Relaxed structures: TiRu2Si

A uniaxial stress strained TiRu2Si along [110]. Positive strain is tensile. The atoms and the rest of the lattice relaxed, so that the only stress is the imposed one.

TiRu2Si (Fm-3m), relaxed in r2SCAN (VASP):
{"group": "Fm-3m", "cell": {"a": 5.966}, "sites": [["Ru", "8c", 0.25, 0.25, 0.25], ["Si", "4b", 0, 0, 0.5], ["Ti", "4a", 0, 0, 0]]}

TiRu2Si (Fm-3m), relaxed in PBEsol (VASP):
{"group": "Fm-3m", "cell": {"a": 5.937}, "sites": [["Ru", "8c", 0.25, 0.25, 0.25], ["Si", "4b", 0, 0, 0.5], ["Ti", "4a", 0, 0, 0]]}

TiRu2Si (Fm-3m), relaxed in TM (VASP):
{"group": "Fm-3m", "cell": {"a": 5.957}, "sites": [["Ru", "8c", 0.25, 0.25, 0.25], ["Si", "4b", 0, 0, 0.5], ["Ti", "4a", 0, 0, 0]]}

TiRu2Si (Fm-3m), relaxed in LAK (VASP):
{"group": "Fm-3m", "cell": {"a": 6.024}, "sites": [["Ru", "8c", 0.25, 0.25, 0.25], ["Si", "4b", 0, 0, 0.5], ["Ti", "4a", 0, 0, 0]]}

TiRu2Si (Fm-3m), relaxed in optB88-vdW (SIESTA):
{"group": "Fm-3m", "cell": {"a": 6.02}, "sites": [["Ru", "8c", 0.25, 0.25, 0.25], ["Si", "4b", 0, 0, 0.5], ["Ti", "4a", 0, 0, 0]]}

TiRu2Si (Fm-3m), -0.5% uniaxial strain along [110], relaxed in r2SCAN (VASP):
{"group": "Immm", "cell": {"a": 4.198, "b": 4.226, "c": 5.972}, "sites": [["Ru", "4j", 0, 0.5, 0.2498], ["Si", "2c", 0, 0, 0.5], ["Ti", "2a", 0, 0, 0]]}

TiRu2Si (Fm-3m), -0.5% uniaxial strain along [110], relaxed in PBEsol (VASP):
{"group": "Immm", "cell": {"a": 4.177, "b": 4.206, "c": 5.943}, "sites": [["Ru", "4j", 0, 0.5, 0.2498], ["Si", "2c", 0, 0, 0.5], ["Ti", "2a", 0, 0, 0]]}

TiRu2Si (Fm-3m), -0.5% uniaxial strain along [110], relaxed in TM (VASP):
{"group": "Immm", "cell": {"a": 4.191, "b": 4.219, "c": 5.963}, "sites": [["Ru", "4j", 0, 0.5, 0.2498], ["Si", "2c", 0, 0, 0.5], ["Ti", "2a", 0, 0, 0]]}

TiRu2Si (Fm-3m), -0.5% uniaxial strain along [110], relaxed in LAK (VASP):
{"group": "Immm", "cell": {"a": 4.238, "b": 4.267, "c": 6.029}, "sites": [["Ru", "4j", 0, 0.5, 0.2498], ["Si", "2c", 0, 0, 0.5], ["Ti", "2a", 0, 0, 0]]}

TiRu2Si (Fm-3m), -0.5% uniaxial strain along [110], relaxed in optB88-vdW (SIESTA):
{"group": "Immm", "cell": {"a": 4.235, "b": 4.263, "c": 6.027}, "sites": [["Ru", "4j", 0, 0.5, 0.2498], ["Si", "2c", 0, 0, 0.5], ["Ti", "2a", 0, 0, 0]]}

TiRu2Si (Fm-3m), +0.5% uniaxial strain along [110], relaxed in r2SCAN (VASP):
{"group": "Immm", "cell": {"a": 4.211, "b": 4.24, "c": 5.961}, "sites": [["Ru", "4j", 0, 0.5, 0.2498], ["Si", "2c", 0, 0, 0.5], ["Ti", "2a", 0, 0, 0]]}

TiRu2Si (Fm-3m), +0.5% uniaxial strain along [110], relaxed in PBEsol (VASP):
{"group": "Immm", "cell": {"a": 4.19, "b": 4.219, "c": 5.931}, "sites": [["Ru", "4j", 0, 0.5, 0.2498], ["Si", "2c", 0, 0, 0.5], ["Ti", "2a", 0, 0, 0]]}

TiRu2Si (Fm-3m), +0.5% uniaxial strain along [110], relaxed in TM (VASP):
{"group": "Immm", "cell": {"a": 4.205, "b": 4.233, "c": 5.951}, "sites": [["Ru", "4j", 0, 0.5, 0.2498], ["Si", "2c", 0, 0, 0.5], ["Ti", "2a", 0, 0, 0]]}

TiRu2Si (Fm-3m), +0.5% uniaxial strain along [110], relaxed in LAK (VASP):
{"group": "Immm", "cell": {"a": 4.252, "b": 4.281, "c": 6.018}, "sites": [["Ru", "4j", 0, 0.5, 0.2498], ["Si", "2c", 0, 0, 0.5], ["Ti", "2a", 0, 0, 0]]}

TiRu2Si (Fm-3m), +0.5% uniaxial strain along [110], relaxed in optB88-vdW (SIESTA):
{"group": "Immm", "cell": {"a": 4.249, "b": 4.278, "c": 6.013}, "sites": [["Ru", "4j", 0, 0.5, 0.2498], ["Si", "2c", 0, 0, 0.5], ["Ti", "2a", 0, 0, 0]]}

TiRu2Si (Fm-3m), +1% uniaxial strain along [110], relaxed in r2SCAN (VASP):
{"group": "Immm", "cell": {"a": 4.204, "b": 4.261, "c": 5.955}, "sites": [["Ru", "4j", 0, 0.5, 0.2496], ["Si", "2c", 0, 0, 0.5], ["Ti", "2a", 0, 0, 0]]}

TiRu2Si (Fm-3m), +1% uniaxial strain along [110], relaxed in PBEsol (VASP):
{"group": "Immm", "cell": {"a": 4.183, "b": 4.24, "c": 5.925}, "sites": [["Ru", "4j", 0, 0.5, 0.2496], ["Si", "2c", 0, 0, 0.5], ["Ti", "2a", 0, 0, 0]]}

TiRu2Si (Fm-3m), +1% uniaxial strain along [110], relaxed in TM (VASP):
{"group": "Immm", "cell": {"a": 4.199, "b": 4.254, "c": 5.945}, "sites": [["Ru", "4j", 0, 0.5, 0.2496], ["Si", "2c", 0, 0, 0.5], ["Ti", "2a", 0, 0, 0]]}

TiRu2Si (Fm-3m), +1% uniaxial strain along [110], relaxed in LAK (VASP):
{"group": "Immm", "cell": {"a": 4.245, "b": 4.302, "c": 6.013}, "sites": [["Ru", "4j", 0, 0.5, 0.2496], ["Si", "2c", 0, 0, 0.5], ["Ti", "2a", 0, 0, 0]]}

TiRu2Si (Fm-3m), +1% uniaxial strain along [110], relaxed in optB88-vdW (SIESTA):
{"group": "Immm", "cell": {"a": 4.242, "b": 4.299, "c": 6.007}, "sites": [["Ru", "4j", 0, 0.5, 0.2496], ["Si", "2c", 0, 0, 0.5], ["Ti", "2a", 0, 0, 0]]}

TiRu2Si (Fm-3m), +1% uniaxial strain along [110], other dimensions held, relaxed in r2SCAN (VASP):
{"group": "Immm", "cell": {"a": 4.219, "b": 4.261, "c": 5.966}, "sites": [["Ru", "4j", 0, 0.5, 0.2497], ["Si", "2c", 0, 0, 0.5], ["Ti", "2a", 0, 0, 0]]}

TiRu2Si (Fm-3m), +1% uniaxial strain along [110], other dimensions held, relaxed in PBEsol (VASP):
{"group": "Immm", "cell": {"a": 4.198, "b": 4.24, "c": 5.937}, "sites": [["Ru", "4j", 0, 0.5, 0.2497], ["Si", "2c", 0, 0, 0.5], ["Ti", "2a", 0, 0, 0]]}

TiRu2Si (Fm-3m), +1% uniaxial strain along [110], other dimensions held, relaxed in TM (VASP):
{"group": "Immm", "cell": {"a": 4.212, "b": 4.254, "c": 5.957}, "sites": [["Ru", "4j", 0, 0.5, 0.2497], ["Si", "2c", 0, 0, 0.5], ["Ti", "2a", 0, 0, 0]]}

TiRu2Si (Fm-3m), +1% uniaxial strain along [110], other dimensions held, relaxed in LAK (VASP):
{"group": "Immm", "cell": {"a": 4.259, "b": 4.302, "c": 6.024}, "sites": [["Ru", "4j", 0, 0.5, 0.2497], ["Si", "2c", 0, 0, 0.5], ["Ti", "2a", 0, 0, 0]]}

TiRu2Si (Fm-3m), +1% uniaxial strain along [110], other dimensions held, relaxed in optB88-vdW (SIESTA):
{"group": "Immm", "cell": {"a": 4.257, "b": 4.299, "c": 6.02}, "sites": [["Ru", "4j", 0, 0.5, 0.2497], ["Si", "2c", 0, 0, 0.5], ["Ti", "2a", 0, 0, 0]]}
